Relaxed structures: Bi(0001) on AlF3(10−10) (rhombohedral trifluoride structure)

The metal film is strained to fit the substrate, and the learned potential PET-MAD placed it. DFT then relaxed the substrate's upper half and the film's two nearest planes, with the rest of the film rigid.

The strained film alone (42 Bi atoms), relaxed in r2SCAN+rVV10:
42
Lattice="-1.7228 4.4818 0 -23.3193 -8.9636 0 0 0 32.8231" pbc="T T F"
Bi -19.032 -6.416 17.418
Bi -23.111 -5.768 17.41
Bi -12.604 -3.216 17.418
Bi -16.692 -2.572 17.413
Bi -2.13 -0.654 17.415
Bi -6.201 -0.009 17.395
Bi -10.284 0.647 17.427
Bi -23.214 -8.438 19.038
Bi -16.793 -5.241 19.042
Bi -20.87 -4.609 19.039
Bi -14.448 -1.412 19.037
Bi -3.969 1.151 19.035
Bi -8.019 1.802 19.026
Bi -10.383 -2.023 19.054
Bi -20.95 -6.98 21.598
Bi -14.534 -3.779 21.598
Bi -18.603 -3.138 21.598
Bi -4.047 -1.218 21.598
Bi -8.117 -0.577 21.598
Bi -12.187 0.063 21.598
Bi -1.701 2.624 21.598
Bi -18.811 -5.913 23.21
Bi -22.881 -5.273 23.21
Bi -12.395 -2.712 23.21
Bi -16.464 -2.071 23.21
Bi -1.909 -0.151 23.21
Bi -5.978 0.49 23.21
Bi -10.048 1.13 23.21
Bi -23.089 -8.047 25.609
Bi -16.673 -4.846 25.609
Bi -20.742 -4.206 25.609
Bi -6.186 -2.285 25.609
Bi -10.256 -1.644 25.609
Bi -14.326 -1.004 25.609
Bi -3.839 1.557 25.609
Bi -20.95 -6.98 27.222
Bi -14.534 -3.779 27.222
Bi -18.603 -3.138 27.222
Bi -4.047 -1.218 27.222
Bi -8.117 -0.577 27.222
Bi -12.187 0.063 27.222
Bi -1.701 2.624 27.222

The substrate's slab alone (24 Al and 72 F atoms), relaxed in r2SCAN+rVV10:
96
Lattice="-1.7228 4.4818 0 -23.3193 -8.9636 0 0 0 32.8231" pbc="T T F"
F -21.205 -7.579 5.5
F -9.545 -3.097 5.5
F -16.714 -1.867 5.503
F -5.054 2.615 5.503
F -19.537 -4.306 6.797
F -13.285 -3.166 6.797
F -7.877 0.176 6.797
F -1.625 1.316 6.797
Al -15.685 -5.927 6.904
F -23.544 -5.522 6.922
F -17.073 -4.95 6.921
Al -23.168 -3.868 6.903
Al -4.026 -1.445 6.904
F -11.884 -1.04 6.922
F -5.413 -0.468 6.921
Al -11.508 0.614 6.903
F -22.653 -7.672 7.902
F -10.993 -3.19 7.902
F -17.852 -2.755 7.905
F -6.192 1.727 7.905
F -14.711 -5.113 8.058
Al -18.469 -4.488 8.077
F -21.901 -3.817 8.059
Al -12.613 -2.316 8.077
F -3.051 -0.632 8.058
Al -6.809 -0.006 8.077
F -10.241 0.665 8.059
Al -0.953 2.166 8.077
F -18.784 -6.233 8.369
F -7.124 -1.751 8.369
F -14.015 -1.231 8.37
F -2.355 3.251 8.37
F -19.675 -3.987 9.309
F -13.171 -3.496 9.309
F -8.015 0.495 9.309
F -1.512 0.986 9.309
Al -19.433 -7.47 9.477
F -23.383 -5.896 9.477
Al -13.603 -5.229 9.477
F -17.205 -4.562 9.477
Al -7.773 -2.988 9.477
F -11.724 -1.414 9.477
Al -1.943 -0.747 9.477
F -5.545 -0.08 9.477
F -20.922 -6.496 9.749
F -15.78 -2.468 9.749
F -9.263 -2.014 9.749
F -4.12 2.014 9.749
F -14.958 -4.716 10.573
F -21.819 -4.275 10.574
F -3.298 -0.234 10.573
F -10.159 0.207 10.574
Al -22.285 -6.007 10.838
Al -16.464 -3.742 10.839
Al -10.625 -1.525 10.838
Al -4.804 0.74 10.839
F -18.669 -6.649 10.92
F -7.009 -2.167 10.92
F -14.21 -0.844 10.921
F -2.55 3.638 10.921
F -22.701 -7.735 11.027
F -11.042 -3.253 11.027
F -17.93 -2.738 11.029
F -6.271 1.743 11.029
F -23.576 -5.517 11.966
F -17.095 -4.971 11.967
F -11.916 -1.035 11.966
F -5.435 -0.489 11.967
Al -23.244 -8.905 12.291
F -21.155 -6.104 12.252
Al -11.584 -4.424 12.291
F -15.69 -2.914 12.253
Al -19.119 -2.233 12.291
F -9.495 -1.622 12.252
F -4.03 1.568 12.253
Al -7.46 2.249 12.291
F -19.728 -3.97 12.48
F -13.201 -3.541 12.48
F -8.069 0.512 12.48
F -1.541 0.941 12.48
F -18.795 -6.252 13.449
Al -20.206 -5.306 13.435
Al -14.45 -2.868 13.435
F -7.135 -1.77 13.449
F -14.038 -1.219 13.448
Al -8.546 -0.824 13.435
Al -2.79 1.614 13.435
F -2.378 3.263 13.448
F -22.539 -8.057 13.551
F -10.879 -3.576 13.551
F -18.028 -2.389 13.553
F -6.369 2.093 13.553
F -20.938 -4.911 14.821
F -14.727 -3.64 14.828
F -9.278 -0.429 14.821
F -3.067 0.842 14.828

The strained film alone (42 Bi atoms), relaxed in r2SCAN+rVV10:
42
Lattice="-1.7228 4.4818 0 -23.3193 -8.9636 0 0 0 32.8231" pbc="T T F"
Bi -22.587 -6.511 16.765
Bi -12.101 -3.95 16.765
Bi -16.171 -3.31 16.765
Bi -20.24 -2.669 16.765
Bi -5.684 -0.749 16.765
Bi -9.754 -0.108 16.765
Bi -3.337 3.093 16.765
Bi -16.278 -5.984 18.39
Bi -20.347 -5.344 18.39
Bi -24.417 -4.704 18.39
Bi -9.861 -2.783 18.39
Bi -13.931 -2.143 18.39
Bi -3.445 0.418 18.39
Bi -7.514 1.058 18.39
Bi -20.403 -7.662 20.968
Bi -13.987 -4.46 20.968
Bi -18.056 -3.82 20.968
Bi -7.57 -1.259 20.968
Bi -11.64 -0.619 20.968
Bi -1.154 1.942 20.968
Bi -5.223 2.582 20.968
Bi -18.264 -6.595 22.581
Bi -22.334 -5.954 22.581
Bi -11.848 -3.393 22.581
Bi -15.918 -2.753 22.581
Bi -5.431 -0.192 22.581
Bi -9.501 0.448 22.581
Bi -3.084 3.65 22.581
Bi -16.126 -5.527 24.98
Bi -20.195 -4.887 24.98
Bi -24.265 -4.247 24.98
Bi -9.709 -2.326 24.98
Bi -13.779 -1.686 24.98
Bi -3.293 0.875 24.98
Bi -7.362 1.515 24.98
Bi -20.403 -7.662 26.592
Bi -13.987 -4.46 26.592
Bi -18.056 -3.82 26.592
Bi -7.57 -1.259 26.592
Bi -11.64 -0.619 26.592
Bi -1.154 1.942 26.592
Bi -5.223 2.582 26.592
